Relaxed structures from a DFT study of an O vacancy in a stack of orthorhombic Hf0.5Zr0.5O2 between TiN(111) electrodes

They can include metastable forms and reference structures, such as a clean host or a free molecule. Learned potentials proposed many of the starting structures, and made any amorphous part.

A periodic cell (Hf36N60O143Ti80Zr36, net moment 1 μB), relaxed in HSE06:
355
Lattice="15.1531 0 0 0 10.5307 0 -2.4378 1.1262 24.9902" pbc="T T T"
Ti 11.735 0.106 -0.001
Ti 1.097 2.774 0.023
Ti 4.122 2.83 0.034
Ti 2.631 5.402 0.045
Ti 5.663 5.44 0.037
Ti 1.107 8.049 0.028
Ti 4.134 8.109 0.032
Ti 10.244 8.08 0.03
Ti 5.668 0.139 0.053
Ti 2.648 0.157 0.065
Ti 8.748 0.174 0.063
N 10.219 6.296 1.05
N 1.11 1.004 1.146
N 10.252 1.034 1.121
N 13.248 1.045 1.099
N 4.173 1.057 1.146
N 7.161 1.084 1.094
N 14.759 3.646 1.119
N 5.635 3.709 1.108
N 8.699 3.683 1.087
N 11.719 3.666 1.091
N 1.107 6.271 1.142
N 4.157 6.33 1.138
N 7.174 6.343 1.093
N 13.226 6.289 1.083
N 8.688 8.932 1.097
N 11.754 8.914 1.109
N 14.769 8.911 1.146
N 5.647 8.963 1.128
N 2.608 3.661 1.168
N 2.616 8.926 1.17
Ti 7.164 4.538 2.241
Ti 13.26 4.536 2.237
Ti 2.627 1.895 2.324
Ti 8.705 1.903 2.27
Ti 11.704 1.945 2.274
Ti 14.756 1.925 2.311
Ti 5.659 2.005 2.306
Ti 4.169 4.574 2.326
Ti 10.242 4.589 2.252
Ti 2.624 7.146 2.321
Ti 8.713 7.166 2.252
Ti 11.709 7.194 2.29
Ti 14.748 7.181 2.316
Ti 5.687 7.273 2.297
Ti 4.173 9.823 2.32
Ti 7.149 9.806 2.271
Ti 10.231 9.84 2.322
Ti 13.269 9.795 2.261
Ti 1.116 4.529 2.383
Ti 1.089 9.78 2.363
N 5.66 0.19 3.528
N 8.709 0.183 3.514
N 11.737 0.168 3.536
N 7.187 2.808 3.512
N 10.219 2.798 3.52
N 13.239 2.795 3.534
N 8.714 5.442 3.492
N 11.733 5.423 3.516
N 5.659 5.45 3.521
N 7.195 8.065 3.524
N 10.226 8.05 3.515
N 13.242 8.053 3.547
N 2.625 0.164 3.562
N 14.758 0.168 3.564
N 1.115 2.79 3.572
N 4.142 2.807 3.566
N 2.626 5.434 3.568
N 14.754 5.419 3.555
N 1.117 8.056 3.574
N 4.145 8.059 3.562
Ti 7.205 1.007 4.707
Ti 8.691 3.707 4.703
Ti 7.18 6.266 4.715
Ti 8.697 8.945 4.708
Ti 4.125 1.022 4.802
Ti 13.188 0.987 4.79
Ti 1.126 1.073 4.832
Ti 10.214 1.082 4.804
Ti -0.407 3.671 4.794
Ti 2.644 3.714 4.768
Ti 5.666 3.663 4.801
Ti 11.729 3.651 4.774
Ti 1.141 6.342 4.835
Ti 4.108 6.288 4.8
Ti 13.194 6.253 4.778
Ti 10.229 6.36 4.773
Ti -0.413 8.942 4.804
Ti 5.686 8.944 4.804
Ti 11.732 8.914 4.785
Ti 2.663 8.986 4.785
N 7.202 4.559 5.847
N 5.715 1.927 5.935
N 8.692 1.934 5.917
N 10.215 4.532 5.931
N 5.674 7.184 5.936
N 8.694 7.164 5.931
N 4.163 9.804 5.949
N 10.208 9.79 5.938
N 7.188 9.875 5.9
N -0.425 1.919 5.984
N 2.654 1.884 6.004
N 11.751 1.936 5.953
N 4.172 4.539 5.993
N 1.122 4.562 5.977
N 13.201 4.574 5.982
N -0.428 7.18 5.972
N 2.648 7.155 5.995
N 11.746 7.201 5.951
N 1.109 9.824 5.974
N 13.191 9.844 5.99
Ti 7.251 2.893 7.006
Ti 5.778 5.411 6.987
Ti 8.658 5.354 7.035
Ti 7.231 8.127 6.983
Ti 5.638 10.734 7
Ti 8.672 10.684 7.038
Ti 10.245 2.73 7.103
Ti 1.132 2.82 7.146
Ti 4.204 2.782 7.138
Ti 13.27 2.855 7.075
Ti -0.428 5.422 7.095
Ti 11.662 5.487 7.071
Ti 10.247 7.991 7.114
Ti 1.107 8.079 7.137
Ti 4.195 8.097 7.098
Ti 13.264 8.12 7.066
Ti -0.447 10.69 7.102
Ti 11.657 10.762 7.093
Ti 2.66 5.299 7.208
Ti 2.681 10.542 7.201
O 5.829 9.007 8.126
O 5.852 3.677 8.181
O 7.193 6.342 8.162
O 1.239 1.105 8.329
O -0.518 3.543 8.386
O 8.733 3.619 8.416
O 9.986 6.251 8.408
O 1.182 6.398 8.352
O -0.542 8.807 8.381
O 4.228 0.922 8.461
O 9.863 1.014 8.473
O 8.747 8.797 8.476
Zr 2.673 2.282 9.529
Zr 10.479 4.489 9.525
Zr 10.491 9.777 9.534
Zr 0.722 4.739 9.563
Zr 2.601 7.576 9.56
Zr 0.697 10.007 9.559
Zr 13.062 1.698 9.816
Zr 8.07 1.851 9.753
Zr 4.914 4.426 9.816
Zr 13.045 6.997 9.826
Zr 8.061 7.135 9.802
Zr 4.808 9.661 9.754
O 6.665 0.619 10.639
O 6.63 3.189 10.73
O 11.699 3.181 10.7
O 6.641 5.865 10.722
O 11.669 8.446 10.705
O 6.598 8.455 10.716
O 11.68 0.55 10.842
O 11.678 5.815 10.822
O 1.739 0.743 10.995
O 1.374 3.297 10.957
O -0.85 5.559 11.004
O 9.152 5.768 11.025
O 1.726 6.004 11.024
O 1.304 8.578 11.003
O -0.849 10.809 11.04
O 4.007 2.926 11.127
O 9.165 3.101 11.124
O 9.159 11.024 11.058
O 3.95 8.181 11.213
O 9.125 8.346 11.223
O 14.021 2.8 11.387
O 13.976 8.049 11.421
O 4.357 10.727 11.541
O 4.357 5.456 11.585
Hf 5.511 1.806 12.015
Hf 12.89 4.395 12.026
Hf 7.743 4.48 11.974
Hf 5.487 7.088 12.037
Hf 7.731 9.749 11.961
Hf 10.547 1.837 12.065
Hf 10.554 7.095 12.081
Hf 2.695 9.724 12.139
Hf 12.877 9.669 12.052
Hf 0.458 1.812 12.194
Hf 2.694 4.468 12.156
Hf 0.443 7.082 12.212
O 6.855 0.653 13.262
O 11.529 3.239 13.293
O 6.469 3.288 13.275
O 6.86 5.919 13.291
O 11.868 5.857 13.319
O 11.518 8.505 13.304
O 6.462 8.558 13.278
O 11.862 11.127 13.333
O 1.438 3.166 13.458
O 1.738 5.796 13.494
O 1.432 8.431 13.481
O 1.74 11.068 13.481
O 8.865 3.985 13.738
O 9.489 1.352 13.793
O -1.239 3.953 13.833
O 9.491 6.609 13.797
O 8.842 9.266 13.775
O -0.64 1.269 13.894
O 4.497 1.392 13.893
O 3.788 3.952 13.903
O -0.644 6.532 13.908
O 4.496 6.662 13.919
O -1.245 9.222 13.85
O 3.782 9.228 13.917
Zr 7.825 2.248 14.584
Zr 12.89 2.207 14.633
Zr 10.495 4.84 14.611
Zr 5.442 4.874 14.586
Zr 7.825 7.518 14.587
Zr 12.89 7.478 14.638
Zr 5.439 10.134 14.584
Zr 10.48 10.114 14.62
Zr 2.83 2.182 14.724
Zr 2.824 7.453 14.737
Zr 0.39 10.072 14.748
Zr 0.378 4.802 14.757
O 6.849 0.866 15.867
O 11.867 0.868 15.908
O 6.482 3.505 15.863
O 11.527 3.497 15.877
O 6.852 6.13 15.881
O 11.869 6.128 15.893
O 6.48 8.77 15.866
O 11.523 8.763 15.882
O 1.758 0.873 16.003
O 1.434 3.498 16.023
O 1.757 6.141 16.015
O 1.426 8.766 16.033
O 8.88 2.841 16.327
O 8.877 8.098 16.347
O -1.219 2.823 16.384
O 3.828 2.824 16.437
O 4.433 5.446 16.363
O 9.488 5.451 16.373
O -1.231 8.084 16.4
O 3.827 8.093 16.447
O 4.433 10.714 16.365
O 9.482 10.719 16.385
O -0.633 5.456 16.474
O -0.633 10.722 16.47
Hf 5.498 1.902 17.133
Hf 7.825 4.537 17.146
Hf 5.498 7.171 17.139
Hf 10.523 7.178 17.141
Hf 10.508 1.916 17.156
Hf 12.857 4.53 17.185
Hf 2.803 4.551 17.227
Hf 2.801 9.812 17.23
Hf 7.821 9.797 17.162
Hf 12.858 9.799 17.186
Hf 0.417 1.906 17.261
Hf 0.412 7.172 17.275
O 6.514 3.228 18.439
O 11.539 3.254 18.437
O 6.507 8.497 18.446
O 11.522 8.531 18.443
O 1.727 5.821 18.532
O 6.812 5.866 18.466
O 11.857 5.907 18.455
O 1.73 11.093 18.521
O 6.805 11.141 18.461
O 11.837 11.16 18.469
O 1.458 3.195 18.589
O 1.459 8.463 18.595
O 4.416 1.349 18.807
O 4.413 6.613 18.797
O 9.455 1.405 18.89
O -1.234 3.983 18.907
O 3.85 3.967 18.919
O 8.851 4.007 18.9
O 9.486 6.644 18.883
O -1.247 9.247 18.915
O 3.842 9.236 18.934
O 8.856 9.275 18.915
O -0.638 1.352 18.995
O -0.638 6.625 19.008
Zr 12.877 2.269 19.737
Zr 5.45 4.868 19.714
Zr 10.449 4.925 19.726
Zr 12.851 7.525 19.737
Zr 5.438 10.156 19.708
Zr 10.462 10.186 19.73
Zr 2.873 2.188 19.787
Zr 7.855 2.278 19.781
Zr 0.375 4.833 19.806
Zr 2.889 7.446 19.795
Zr 7.879 7.472 19.758
Zr 0.376 10.098 19.794
O 1.695 0.973 21.047
O 6.494 3.615 21.049
O 11.895 0.96 21.094
O 11.447 3.592 21.059
O 4.215 5.796 21.143
O 1.695 6.236 21.065
O 6.794 6.202 21.142
O 11.788 6.214 21.065
O 6.434 8.832 21.09
O 11.444 8.871 21.053
O 6.743 11.476 21.115
O 1.422 3.613 21.239
O 1.394 8.875 21.239
O 4.191 11.044 21.16
O -1.249 2.997 21.416
O 3.9 3.119 21.406
O 8.933 3.067 21.442
O 8.935 8.222 21.367
O -1.274 8.251 21.424
O 3.862 8.352 21.439
O 9.402 10.975 21.38
O -0.754 5.558 21.46
O -0.712 10.804 21.477
Hf 8.004 4.77 22.143
Hf 7.902 9.839 22.145
Hf 0.272 1.946 22.201
Hf 5.334 2.011 22.236
Hf 2.848 4.756 22.25
Hf 0.253 7.208 22.203
Hf 2.819 9.981 22.236
Hf 10.523 2.067 22.302
Hf 12.775 4.674 22.3
Hf 5.346 7.254 22.26
Hf 10.483 7.316 22.335
Hf 12.799 9.926 22.286
O 12.165 3.045 23.615
O 4.594 5.7 23.647
O 11.133 5.661 23.583
O 12.174 8.318 23.624
O 11.039 10.961 23.62
O 1.654 5.763 23.684
O 1.649 11.037 23.675
O 4.73 11.094 23.687
O 6.257 2.977 23.761
O 7.737 10.997 23.803
O 0.252 3.068 23.879
O 0.253 8.33 23.883
Ti 10.757 3.913 24.939
Ti 9.276 6.492 24.923
Ti 6.22 6.58 24.941
Ti 12.36 1.242 24.984
Ti 7.72 3.898 24.986
Ti 4.712 4.022 24.951
Ti 12.373 6.521 24.979
Ti 10.846 9.172 24.986
Ti 4.683 9.277 24.97

A periodic cell (Hf36N60O143Ti80Zr36, net moment 1.9 μB), relaxed in HSE06:
355
Lattice="15.1531 0 0 0 10.5307 0 -2.4378 1.1262 24.9902" pbc="T T T"
Ti 5.67 0.128 0.049
Ti 11.738 0.096 -0.002
Ti 10.137 2.746 0.018
Ti 1.097 2.764 0.022
Ti 4.119 2.825 0.036
Ti 2.632 5.397 0.044
Ti 5.662 5.43 0.038
Ti 1.105 8.039 0.027
Ti 4.136 8.104 0.029
Ti 10.246 8.066 0.016
Ti 2.646 0.147 0.06
Ti 8.754 0.172 0.058
N 10.217 6.285 1.038
N 1.107 0.994 1.144
N 4.174 1.049 1.142
N 10.253 1.021 1.118
N 13.245 1.035 1.097
N 7.165 1.074 1.09
N 14.757 3.641 1.113
N 5.635 3.702 1.106
N 8.697 3.676 1.091
N 11.713 3.65 1.084
N 1.107 6.261 1.141
N 4.157 6.321 1.138
N 7.174 6.337 1.091
N 13.223 6.277 1.079
N 8.692 8.926 1.094
N 11.751 8.904 1.101
N 14.77 8.903 1.143
N 5.647 8.955 1.126
N 2.606 3.654 1.166
N 2.616 8.918 1.169
Ti 7.163 4.523 2.244
Ti 13.259 4.528 2.234
Ti 10.231 4.588 2.245
Ti 2.623 1.888 2.322
Ti 8.713 1.9 2.274
Ti 11.691 1.921 2.28
Ti 14.749 1.921 2.304
Ti 5.663 2 2.3
Ti 4.17 4.562 2.325
Ti 2.625 7.141 2.32
Ti 8.715 7.163 2.251
Ti 11.708 7.179 2.279
Ti 14.743 7.17 2.31
Ti 5.687 7.265 2.289
Ti 4.176 9.818 2.321
Ti 7.147 9.795 2.271
Ti 10.224 9.841 2.31
Ti 13.27 9.783 2.26
Ti 1.129 4.524 2.387
Ti 1.088 9.771 2.363
N 5.66 0.18 3.526
N 8.71 0.171 3.515
N 7.184 2.797 3.513
N 10.218 2.788 3.522
N 13.237 2.785 3.531
N 5.658 5.441 3.52
N 8.712 5.433 3.49
N 11.73 5.412 3.509
N 10.226 8.04 3.511
N 13.24 8.041 3.545
N 7.195 8.057 3.522
N 11.735 10.687 3.536
N 1.111 2.781 3.569
N 4.141 2.798 3.564
N 2.628 5.427 3.569
N 14.753 5.407 3.551
N 1.116 8.046 3.572
N 4.145 8.051 3.561
N 2.624 10.686 3.558
N 14.758 10.688 3.561
Ti 7.2 0.995 4.701
Ti 8.694 3.699 4.705
Ti 7.18 6.256 4.709
Ti 8.696 8.935 4.713
Ti 4.124 1.014 4.797
Ti 13.19 0.979 4.784
Ti 1.129 1.065 4.827
Ti 10.215 1.069 4.809
Ti 11.73 3.633 4.766
Ti -0.409 3.662 4.79
Ti 2.641 3.706 4.77
Ti 5.668 3.655 4.801
Ti 13.19 6.247 4.773
Ti 1.138 6.333 4.832
Ti 4.105 6.279 4.797
Ti 10.235 6.349 4.769
Ti -0.412 8.931 4.804
Ti 5.69 8.931 4.802
Ti 11.727 8.898 4.78
Ti 2.66 8.979 4.787
N 7.202 4.549 5.843
N 5.716 1.917 5.932
N 8.693 1.923 5.916
N 11.752 1.925 5.95
N 10.214 4.521 5.93
N 5.673 7.171 5.935
N 8.695 7.151 5.929
N 11.744 7.193 5.949
N 4.164 9.797 5.947
N 10.209 9.778 5.938
N 7.187 9.869 5.897
N -0.425 1.908 5.979
N 2.652 1.874 6.005
N 4.171 4.532 5.994
N 1.122 4.554 5.975
N 13.2 4.564 5.977
N 2.646 7.143 5.995
N -0.429 7.169 5.971
N 1.108 9.814 5.969
N 13.191 9.833 5.983
Ti 7.252 2.884 7.002
Ti 8.651 5.344 7.033
Ti 5.782 5.399 6.985
Ti 7.229 8.12 6.979
Ti 5.637 10.725 6.998
Ti 8.671 10.672 7.037
Ti 10.251 2.719 7.111
Ti 1.128 2.811 7.142
Ti 4.202 2.771 7.129
Ti 13.264 2.841 7.072
Ti -0.427 5.41 7.091
Ti 11.658 5.474 7.06
Ti 10.249 7.981 7.115
Ti 1.109 8.068 7.138
Ti 4.194 8.089 7.096
Ti 13.259 8.107 7.064
Ti -0.443 10.677 7.098
Ti 11.658 10.749 7.087
Ti 2.659 5.28 7.219
Ti 2.675 10.523 7.21
O 5.831 8.997 8.126
O 5.853 3.661 8.182
O 7.196 6.333 8.16
O 1.23 1.099 8.335
O -0.525 3.528 8.392
O 8.73 3.618 8.41
O 9.992 6.239 8.399
O 1.171 6.388 8.356
O -0.548 8.797 8.385
O 4.231 0.922 8.456
O 9.868 1.007 8.466
O 8.742 8.793 8.467
Zr 2.674 2.274 9.521
Zr 10.47 4.486 9.527
Zr 10.484 9.777 9.535
Zr 0.715 4.733 9.567
Zr 2.603 7.566 9.556
Zr 0.696 9.998 9.562
Zr 8.069 1.854 9.748
Zr 4.811 9.661 9.75
Zr 13.061 1.721 9.811
Zr 4.924 4.432 9.81
Zr 13.05 7.022 9.823
Zr 8.056 7.14 9.798
O 6.664 0.62 10.634
O 6.636 3.191 10.73
O 11.707 3.195 10.7
O 6.637 5.866 10.717
O 6.602 8.455 10.716
O 11.678 8.46 10.706
O 11.68 0.563 10.834
O 11.681 5.827 10.809
O 1.739 0.74 10.995
O 1.388 3.296 10.951
O -0.848 5.576 10.997
O 9.15 5.776 11.021
O 1.727 5.999 11.025
O 1.313 8.576 11
O -0.85 10.826 11.027
O 9.158 0.501 11.055
O 4.014 2.932 11.107
O 9.175 3.112 11.107
O 3.953 8.184 11.204
O 9.135 8.357 11.204
O 14.033 2.818 11.38
O 13.987 8.068 11.417
O 4.357 10.73 11.535
O 4.355 5.457 11.579
Hf 5.512 1.808 12.011
Hf 12.894 4.408 12.024
Hf 7.746 4.484 11.972
Hf 5.486 7.09 12.037
Hf 12.88 9.683 12.049
Hf 7.733 9.753 11.959
Hf 10.549 1.845 12.062
Hf 10.557 7.102 12.074
Hf 2.698 9.726 12.14
Hf 0.46 1.815 12.191
Hf 2.696 4.47 12.161
Hf 0.445 7.084 12.211
O 11.862 0.603 13.328
O 6.855 0.655 13.256
O 11.534 3.245 13.289
O 6.472 3.29 13.272
O 6.86 5.92 13.287
O 11.868 5.864 13.31
O 11.522 8.511 13.297
O 6.465 8.56 13.274
O 1.442 3.165 13.456
O 1.738 5.796 13.495
O 1.435 8.431 13.48
O 1.74 11.068 13.48
O 8.87 3.988 13.725
O 9.488 1.356 13.783
O -1.235 3.96 13.828
O 9.491 6.614 13.784
O -1.242 9.229 13.845
O 8.846 9.269 13.763
O -0.642 1.273 13.883
O 4.496 1.395 13.884
O 3.793 3.953 13.896
O -0.645 6.537 13.901
O 4.494 6.664 13.912
O 3.787 9.229 13.911
Zr 12.892 2.214 14.631
Zr 7.827 2.252 14.58
Zr 10.496 4.846 14.605
Zr 5.444 4.878 14.585
Zr 7.828 7.522 14.585
Zr 12.893 7.487 14.634
Zr 5.44 10.139 14.581
Zr 10.48 10.12 14.616
Zr 2.834 2.185 14.726
Zr 2.825 7.457 14.74
Zr 0.389 10.076 14.749
Zr 0.377 4.806 14.762
O 6.848 0.873 15.861
O 11.866 0.876 15.904
O 6.484 3.511 15.859
O 11.53 3.505 15.872
O 6.851 6.137 15.877
O 11.87 6.135 15.885
O 6.483 8.777 15.862
O 11.527 8.771 15.875
O 1.758 0.881 16.002
O 1.439 3.506 16.023
O 1.755 6.149 16.016
O 1.43 8.775 16.033
O 8.884 2.848 16.314
O 8.881 8.105 16.335
O -1.212 2.832 16.375
O 3.834 2.832 16.433
O 4.43 5.454 16.354
O 9.486 5.459 16.358
O -1.226 8.092 16.391
O 3.831 8.101 16.443
O 4.43 10.723 16.355
O 9.479 10.727 16.373
O -0.634 5.464 16.471
O -0.634 10.731 16.464
Hf 5.502 1.908 17.132
Hf 7.827 4.541 17.142
Hf 5.499 7.175 17.138
Hf 10.524 7.182 17.135
Hf 10.506 1.921 17.154
Hf 12.857 4.535 17.184
Hf 2.808 4.558 17.231
Hf 2.804 9.82 17.23
Hf 7.822 9.804 17.158
Hf 12.858 9.804 17.183
Hf 0.418 1.913 17.262
Hf 0.41 7.178 17.279
O 6.522 3.229 18.437
O 11.546 3.253 18.432
O 11.854 5.908 18.449
O 6.51 8.498 18.442
O 11.525 8.532 18.433
O 1.725 5.822 18.533
O 6.812 5.866 18.464
O 1.729 11.093 18.52
O 6.801 11.142 18.455
O 11.834 11.16 18.467
O 1.463 3.196 18.59
O 1.463 8.464 18.595
O 4.412 1.35 18.797
O 4.41 6.614 18.789
O 9.452 1.409 18.883
O -1.227 3.984 18.899
O 3.858 3.97 18.918
O 8.862 4.008 18.88
O 9.485 6.648 18.868
O -1.242 9.249 18.907
O 3.846 9.239 18.929
O 8.861 9.28 18.899
O -0.638 1.354 18.991
O -0.64 6.628 19.009
Zr 12.878 2.272 19.736
Zr 5.46 4.867 19.721
Zr 10.445 4.929 19.728
Zr 12.844 7.531 19.737
Zr 5.44 10.162 19.704
Zr 10.462 10.187 19.729
Zr 2.88 2.192 19.788
Zr 7.864 2.294 19.79
Zr 0.375 4.835 19.807
Zr 2.894 7.448 19.793
Zr 7.885 7.476 19.753
Zr 0.375 10.1 19.793
O 1.697 0.977 21.046
O 6.501 3.62 21.047
O 11.453 8.879 21.04
O 6.747 0.953 21.113
O 11.897 0.965 21.091
O 11.46 3.597 21.054
O 4.217 5.808 21.14
O 1.7 6.241 21.066
O 6.796 6.214 21.146
O 11.788 6.216 21.06
O 6.434 8.842 21.089
O 1.427 3.618 21.241
O 1.398 8.881 21.24
O 4.192 11.059 21.152
O 8.945 8.252 21.342
O -1.239 3.005 21.407
O 3.907 3.13 21.405
O 8.951 3.097 21.434
O -1.268 8.257 21.418
O 3.868 8.362 21.434
O 9.399 10.997 21.372
O -0.749 5.565 21.461
O -0.713 10.809 21.476
Hf 7.905 9.851 22.133
Hf 0.273 1.95 22.196
Hf 5.341 2.022 22.235
Hf 2.854 4.762 22.249
Hf 8.042 4.813 22.152
Hf 0.257 7.216 22.198
Hf 2.825 9.99 22.233
Hf 10.53 2.078 22.3
Hf 12.778 4.682 22.299
Hf 5.349 7.264 22.256
Hf 10.453 7.288 22.334
Hf 12.794 9.925 22.282
O 12.182 3.041 23.612
O 4.6 5.698 23.644
O 11.157 5.654 23.574
O 12.192 8.324 23.631
O 11.043 10.958 23.614
O 1.655 5.758 23.685
O 1.652 11.035 23.674
O 4.731 11.089 23.678
O 6.267 2.984 23.762
O 7.737 10.994 23.801
O 0.248 3.06 23.881
O 0.252 8.325 23.884
Ti 10.743 3.895 24.911
Ti 9.27 6.476 24.899
Ti 6.213 6.574 24.943
Ti 12.357 1.234 24.984
Ti 4.714 4.019 24.952
Ti 12.361 6.518 24.979
Ti 10.85 9.157 24.983
Ti 4.689 9.281 24.965
